Relaxed surfaces of NiTi8O18 (C2/m)

Miller indices refer to the conventional cell with roughly a = 10.2 Å, b = 11.3 Å, c = 11.3 Å, beta = 111.7°. A slab's termination, or an adsorbate's site, needn't be the most stable one. Unless it was free, the lattice is the bulk crystal's, which may come from another functional.

A (001) slab with H2O added as an adsorbate (2 H, 2 Ni, 37 O and 16 Ti atoms), relaxed in r2SCAN with the first 18 atoms held:
57
Lattice="7.6022 0 0 -0.8158 7.5583 0 0 0 24.0837" pbc="T T F"
O 2.291 2.56 6.14
O 6.959 4.96 6.127
O 4.176 7.458 6.127
O 0.195 0.227 6.737
O 4.927 2.736 6.905
O 2.181 5.2 6.907
Ti 6.06 1.085 6.99
Ni 3.346 3.736 7.031
Ti 0.418 6.152 6.99
O 2.566 0.031 7.457
Ti 1.474 1.652 7.454
O -0.256 2.563 7.458
Ti 6.215 4.072 7.557
O 4.506 5.028 7.599
Ti 3.372 6.625 7.557
O 2.595 2.899 8.42
O 5.483 0.376 8.506
O -0.227 5.504 8.506
O 1.164 1.315 9.576
O 5.987 3.793 9.581
O 3.121 6.356 9.619
Ti 5.122 0.072 10.469
O 4.007 1.645 10.485
Ti 2.338 2.61 10.458
O 1.192 4.158 10.527
Ti -0.458 5.137 10.458
O 5.986 6.679 10.546
O 3.59 4.009 11.034
Ti 0.449 0.525 11.103
O 6.393 1.486 11.099
Ti 5.255 3.026 11.097
O 0.779 6.518 11.098
Ti 2.438 5.548 11.189
O 1.651 1.791 11.983
O 6.427 4.345 11.974
O 3.603 6.893 12.013
O 4.909 2.776 13.079
O 0.224 0.235 13.158
O 2.22 5.197 13.158
O 0.287 3.141 13.99
Ti 6.268 4.099 13.96
O 5.096 5.69 14.003
Ti 3.368 6.613 14.04
O 3.092 0.601 14.124
Ti 1.361 1.513 14.07
Ti 4.388 2.068 14.604
Ni 6.251 6.992 14.56
O 5.496 0.422 14.693
O -0.19 5.517 14.673
Ti 1.566 4.545 14.758
O 2.639 2.911 14.904
O 0.524 0.648 15.419
O 5.536 3.231 15.449
O 2.66 5.773 15.516
H -0.292 3.611 16.553
O 0.648 3.819 16.699
H 1.042 2.984 16.978

A (001) slab with H2O added as an adsorbate (2 H, 2 Ni, 37 O and 16 Ti atoms), relaxed in r2SCAN with the first 18 atoms held:
57
Lattice="7.6022 0 0 -0.8158 7.5583 0 0 0 24.0837" pbc="T T F"
O 2.291 2.56 6.14
O 6.959 4.96 6.127
O 4.176 7.458 6.127
O 0.195 0.227 6.737
O 4.927 2.736 6.905
O 2.181 5.2 6.907
Ti 6.06 1.085 6.99
Ni 3.346 3.736 7.031
Ti 0.418 6.152 6.99
O 2.566 0.031 7.457
Ti 1.474 1.652 7.454
O -0.256 2.563 7.458
Ti 6.215 4.072 7.557
O 4.506 5.028 7.599
Ti 3.372 6.625 7.557
O 2.595 2.899 8.42
O 5.483 0.376 8.506
O -0.227 5.504 8.506
O 1.167 1.313 9.571
O 5.981 3.801 9.584
O 3.118 6.356 9.63
Ti -0.445 5.151 10.434
Ti 5.09 0.031 10.454
O 3.995 1.638 10.491
Ti 2.327 2.616 10.462
O 1.187 4.161 10.531
O 5.982 6.67 10.542
O 3.584 4.001 11.047
Ti 0.433 0.528 11.09
O 6.391 1.49 11.072
Ti 5.242 2.998 11.08
O 0.77 6.519 11.114
Ti 2.422 5.525 11.298
O 1.623 1.806 11.986
O 6.445 4.336 11.976
O 3.627 6.892 12.028
O 0.157 0.283 13.144
O 4.924 2.772 13.085
O 2.226 5.203 13.175
Ti 6.34 4.158 13.865
O 5.055 5.642 14.029
Ti 3.324 6.527 14.037
O 3.073 0.581 14.074
Ti 1.334 1.5 14.07
O 0.277 3.131 14.078
Ti 4.337 1.968 14.529
O -0.192 5.556 14.522
Ni 6.216 6.977 14.526
O 5.47 0.41 14.708
O 2.674 2.88 14.872
Ti 1.546 4.449 15.026
O 0.509 0.594 15.396
O 5.539 3.199 15.505
O 2.673 5.769 15.568
H 6.233 2.986 16.145
O 0.771 4.051 16.652
H 1.014 4.599 17.405

A (001) slab with H2O added as an adsorbate (2 H, 2 Ni, 37 O and 16 Ti atoms), relaxed in r2SCAN with the first 18 atoms held:
57
Lattice="7.6022 0 0 -0.8158 7.5583 0 0 0 24.0837" pbc="T T F"
O 2.291 2.56 6.14
O 6.959 4.96 6.127
O 4.176 7.458 6.127
O 0.195 0.227 6.737
O 4.927 2.736 6.905
O 2.181 5.2 6.907
Ti 6.06 1.085 6.99
Ni 3.346 3.736 7.031
Ti 0.418 6.152 6.99
O 2.566 0.031 7.457
Ti 1.474 1.652 7.454
O -0.256 2.563 7.458
Ti 6.215 4.072 7.557
O 4.506 5.028 7.599
Ti 3.372 6.625 7.557
O 2.595 2.899 8.42
O 5.483 0.376 8.506
O -0.227 5.504 8.506
O 1.152 1.295 9.581
O 5.984 3.788 9.612
O 3.111 6.367 9.608
Ti 2.316 2.608 10.312
Ti -0.463 5.133 10.435
Ti 5.132 0.069 10.47
O 3.985 1.626 10.504
O 1.177 4.156 10.483
O 5.972 6.656 10.558
O 3.591 4.012 11
O 6.368 1.47 11.101
Ti 5.212 3.009 11.099
Ti 2.441 5.537 11.123
O 0.773 6.509 11.081
Ti 0.434 0.498 11.169
O 1.641 1.895 11.987
O 6.439 4.311 12.031
O 3.601 6.832 12.026
O 0.201 0.207 13.074
O 4.848 2.721 13.098
O 2.122 5.129 13.096
Ti 1.278 1.469 13.787
Ti 6.203 4.076 13.913
O 2.953 0.515 14.031
Ti 3.323 6.533 14.048
O 0.16 2.979 14.136
O 4.946 5.495 14.121
Ti 4.195 1.923 14.532
Ti 1.493 4.473 14.615
O 5.309 0.314 14.8
O 2.581 2.861 14.842
O -0.276 5.351 14.761
Ni 6.072 6.812 14.782
O 0.469 0.471 15.541
O 2.501 5.692 15.489
O 5.446 3.018 15.567
H 6.162 2.484 15.964
O -0.095 1.363 16.525
H -0.067 0.806 17.316

A (001) slab with H2O added as an adsorbate (2 H, 2 Ni, 37 O and 16 Ti atoms), relaxed in r2SCAN with the first 18 atoms held:
57
Lattice="7.6022 0 0 -0.8158 7.5583 0 0 0 24.0837" pbc="T T F"
O 2.291 2.56 6.14
O 6.959 4.96 6.127
O 4.176 7.458 6.127
O 0.195 0.227 6.737
O 4.927 2.736 6.905
O 2.181 5.2 6.907
Ti 6.06 1.085 6.99
Ni 3.346 3.736 7.031
Ti 0.418 6.152 6.99
O 2.566 0.031 7.457
Ti 1.474 1.652 7.454
O -0.256 2.563 7.458
Ti 6.215 4.072 7.557
O 4.506 5.028 7.599
Ti 3.372 6.625 7.557
O 2.595 2.899 8.42
O 5.483 0.376 8.506
O -0.227 5.504 8.506
O 1.164 1.307 9.626
O 5.982 3.797 9.585
O 3.122 6.364 9.584
Ti 5.149 0.1 10.459
O 4.002 1.65 10.489
Ti 2.307 2.58 10.475
O 1.2 4.166 10.487
Ti -0.464 5.14 10.46
O 5.977 6.668 10.583
O 3.597 4.018 11.034
O 6.387 1.477 11.108
Ti 5.241 3.037 11.102
Ti 2.446 5.545 11.1
O 0.772 6.519 11.107
Ti 0.45 0.512 11.212
O 1.628 1.824 12.026
O 6.475 4.303 11.979
O 3.573 6.907 11.978
O 4.917 2.774 13.085
O 2.215 5.199 13.085
O 0.177 0.204 13.238
O 5.127 5.72 13.91
Ti 6.248 4.108 13.965
Ti 3.403 6.663 13.96
O 3.077 0.602 14.125
O 0.259 3.135 14.124
Ti 1.316 1.477 14.16
Ti 4.354 2.101 14.618
Ti 1.612 4.564 14.619
O 5.456 0.432 14.724
O -0.168 5.479 14.737
Ni 6.24 6.961 14.729
O 2.619 2.927 14.897
O 0.559 0.633 15.528
O 5.416 3.332 15.456
O 2.729 5.748 15.456
H 4.618 6.284 16.429
H 5.789 5.296 16.459
O 5.593 6.251 16.47

A (001) slab with NH3 added as an adsorbate (3 H, 1 N, 2 Ni, 36 O and 16 Ti atoms), relaxed in r2SCAN with the first 18 atoms held:
58
Lattice="7.6022 0 0 -0.8158 7.5583 0 0 0 24.0837" pbc="T T F"
O 2.291 2.56 6.14
O 6.959 4.96 6.127
O 4.176 7.458 6.127
O 0.195 0.227 6.737
O 4.927 2.736 6.905
O 2.181 5.2 6.907
Ti 6.06 1.085 6.99
Ni 3.346 3.736 7.031
Ti 0.418 6.152 6.99
O 2.566 0.031 7.457
Ti 1.474 1.652 7.454
O -0.256 2.563 7.458
Ti 6.215 4.072 7.557
O 4.506 5.028 7.599
Ti 3.372 6.625 7.557
O 2.595 2.899 8.42
O 5.483 0.376 8.506
O -0.227 5.504 8.506
O 1.173 1.313 9.611
O 5.981 3.795 9.589
O 3.119 6.36 9.59
Ti -0.46 5.151 10.437
Ti 5.142 0.083 10.468
O 3.994 1.635 10.493
Ti 2.274 2.556 10.459
O 1.185 4.165 10.488
O 5.969 6.653 10.582
O 3.599 4.014 11.038
O 6.379 1.474 11.082
Ti 5.212 3.016 11.077
Ti 2.447 5.532 11.101
O 0.769 6.511 11.108
Ti 0.428 0.5 11.278
O 1.63 1.855 12.025
O 6.447 4.304 11.995
O 3.572 6.88 12
O 0.126 0.204 13.145
O 4.922 2.701 13.106
O 2.204 5.143 13.086
Ti 6.247 4.127 13.879
O 5.038 5.645 13.981
Ti 3.357 6.578 14.001
O 3.031 0.57 14.08
Ti 1.221 1.405 14.136
O 0.168 3.06 14.154
Ti 4.256 1.975 14.564
Ti 1.558 4.492 14.601
O -0.205 5.446 14.654
O 5.388 0.385 14.8
Ni 6.163 6.883 14.803
O 2.574 2.869 14.874
O 0.528 0.56 15.535
O 5.317 3.323 15.529
O 2.589 5.706 15.461
H 5.126 4.084 16.111
N 5.703 6.188 16.486
H 4.96 6.821 16.789
H 6.517 6.49 17.024

A (001) slab with NH3 added as an adsorbate (3 H, 1 N, 2 Ni, 36 O and 16 Ti atoms), relaxed in r2SCAN with the first 18 atoms held:
58
Lattice="7.6022 0 0 -0.8158 7.5583 0 0 0 24.0837" pbc="T T F"
O 2.291 2.56 6.14
O 6.959 4.96 6.127
O 4.176 7.458 6.127
O 0.195 0.227 6.737
O 4.927 2.736 6.905
O 2.181 5.2 6.907
Ti 6.06 1.085 6.99
Ni 3.346 3.736 7.031
Ti 0.418 6.152 6.99
O 2.566 0.031 7.457
Ti 1.474 1.652 7.454
O -0.256 2.563 7.458
Ti 6.215 4.072 7.557
O 4.506 5.028 7.599
Ti 3.372 6.625 7.557
O 2.595 2.899 8.42
O 5.483 0.376 8.506
O -0.227 5.504 8.506
O 1.153 1.293 9.581
O 5.999 3.786 9.606
O 3.092 6.39 9.596
Ti 2.32 2.599 10.339
Ti 5.138 0.087 10.463
O 3.979 1.615 10.521
O 1.172 4.154 10.508
Ti -0.481 5.126 10.469
O 5.988 6.676 10.524
O 3.593 4.018 10.919
O 6.366 1.481 11.104
Ti 5.217 3.03 11.105
Ti 2.442 5.537 11.09
O 0.774 6.506 11.139
Ti 0.433 0.503 11.158
O 1.646 1.869 11.988
O 6.387 4.338 12.028
O 3.662 6.793 12.011
O 0.121 0.224 13.092
O 4.771 2.802 13.067
O 2.27 5.076 13.08
Ti 1.261 1.37 13.805
O 3.066 0.559 13.88
Ti 6.141 3.987 14.006
Ti 3.335 6.493 13.991
O 0.114 2.897 14.105
O 5.015 5.737 14.323
Ti 4.076 2.117 14.574
Ti 1.49 4.442 14.567
O -0.188 5.266 14.662
O 2.455 2.838 14.97
Ni 6.418 6.739 15.048
O 4.868 0.455 15.327
O 5.363 3.111 15.451
O 2.399 5.721 15.453
O 1.023 0.274 15.591
H 6.508 1.399 15.841
H 0.991 7.281 15.753
N 6.151 0.436 15.879
H 6.049 0.183 16.863

A (001) slab with NH3 added as an adsorbate (3 H, 1 N, 2 Ni, 36 O and 16 Ti atoms), relaxed in r2SCAN with the first 18 atoms held:
58
Lattice="7.6022 0 0 -0.8158 7.5583 0 0 0 24.0837" pbc="T T F"
O 2.291 2.56 6.14
O 6.959 4.96 6.127
O 4.176 7.458 6.127
O 0.195 0.227 6.737
O 4.927 2.736 6.905
O 2.181 5.2 6.907
Ti 6.06 1.085 6.99
Ni 3.346 3.736 7.031
Ti 0.418 6.152 6.99
O 2.566 0.031 7.457
Ti 1.474 1.652 7.454
O -0.256 2.563 7.458
Ti 6.215 4.072 7.557
O 4.506 5.028 7.599
Ti 3.372 6.625 7.557
O 2.595 2.899 8.42
O 5.483 0.376 8.506
O -0.227 5.504 8.506
O 1.165 1.307 9.626
O 5.984 3.794 9.581
O 3.119 6.366 9.585
Ti 5.144 0.096 10.464
O 3.996 1.642 10.489
Ti 2.294 2.568 10.47
O 1.192 4.161 10.491
Ti -0.467 5.138 10.459
O 5.973 6.664 10.582
O 3.597 4.017 11.019
O 6.382 1.476 11.099
Ti 5.23 3.033 11.086
Ti 2.445 5.538 11.093
O 0.77 6.513 11.108
Ti 0.439 0.502 11.235
O 1.63 1.828 12.029
O 6.455 4.303 11.983
O 3.572 6.895 11.987
O 4.902 2.753 13.073
O 2.219 5.168 13.075
O 0.15 0.196 13.203
Ti 6.223 4.075 13.954
O 5.091 5.688 13.956
Ti 3.373 6.627 13.974
O 3.048 0.571 14.121
Ti 1.29 1.44 14.137
O 0.222 3.096 14.127
Ti 4.325 2.073 14.597
Ti 1.586 4.525 14.594
O 5.426 0.409 14.747
O -0.187 5.452 14.707
Ni 6.221 6.934 14.737
O 2.589 2.895 14.884
O 0.552 0.605 15.54
O 5.377 3.295 15.454
O 2.649 5.724 15.456
H 5.524 5.277 16.423
N 5.694 6.284 16.465
H 4.844 6.77 16.731
H 6.463 6.517 17.083

A (001) slab (2 Ni, 36 O and 16 Ti atoms), relaxed in r2SCAN with the first 18 atoms held:
54
Lattice="7.6022 0 0 -0.8158 7.5583 0 0 0 24.0837" pbc="T T F"
O 2.291 2.56 6.14
O 6.959 4.96 6.127
O 4.176 7.458 6.127
O 0.195 0.227 6.737
O 4.927 2.736 6.905
O 2.181 5.2 6.907
Ti 6.06 1.085 6.99
Ni 3.346 3.736 7.031
Ti 0.418 6.152 6.99
O 2.566 0.031 7.457
Ti 1.474 1.652 7.454
O -0.256 2.563 7.458
Ti 6.215 4.072 7.557
O 4.506 5.028 7.599
Ti 3.372 6.625 7.557
O 2.595 2.899 8.42
O 5.483 0.376 8.506
O -0.227 5.504 8.506
O 1.166 1.309 9.584
O 5.981 3.796 9.59
O 3.122 6.363 9.59
Ti 5.134 0.088 10.473
O 3.995 1.639 10.5
Ti 2.325 2.601 10.469
O 1.19 4.158 10.499
Ti -0.475 5.124 10.473
O 5.975 6.666 10.564
O 3.589 4.008 11.025
Ti 0.454 0.517 11.114
O 6.387 1.479 11.084
Ti 5.248 3.03 11.112
Ti 2.438 5.552 11.112
O 0.774 6.518 11.084
O 1.613 1.807 11.997
O 6.446 4.311 11.995
O 3.584 6.881 11.995
O 4.898 2.741 13.078
O 2.189 5.173 13.078
O 0.185 0.218 13.164
Ti 6.195 4.05 14.026
O 5.061 5.648 13.985
Ti 3.351 6.604 14.026
O 3.035 0.553 14.126
Ti 1.305 1.464 14.13
O 0.214 3.086 14.127
Ti 4.321 2.033 14.594
Ti 1.547 4.524 14.594
Ni 6.221 6.939 14.554
O 5.455 0.381 14.681
O -0.217 5.475 14.68
O 2.585 2.89 14.845
O 0.491 0.556 15.445
O 5.392 3.217 15.457
O 2.609 5.715 15.457
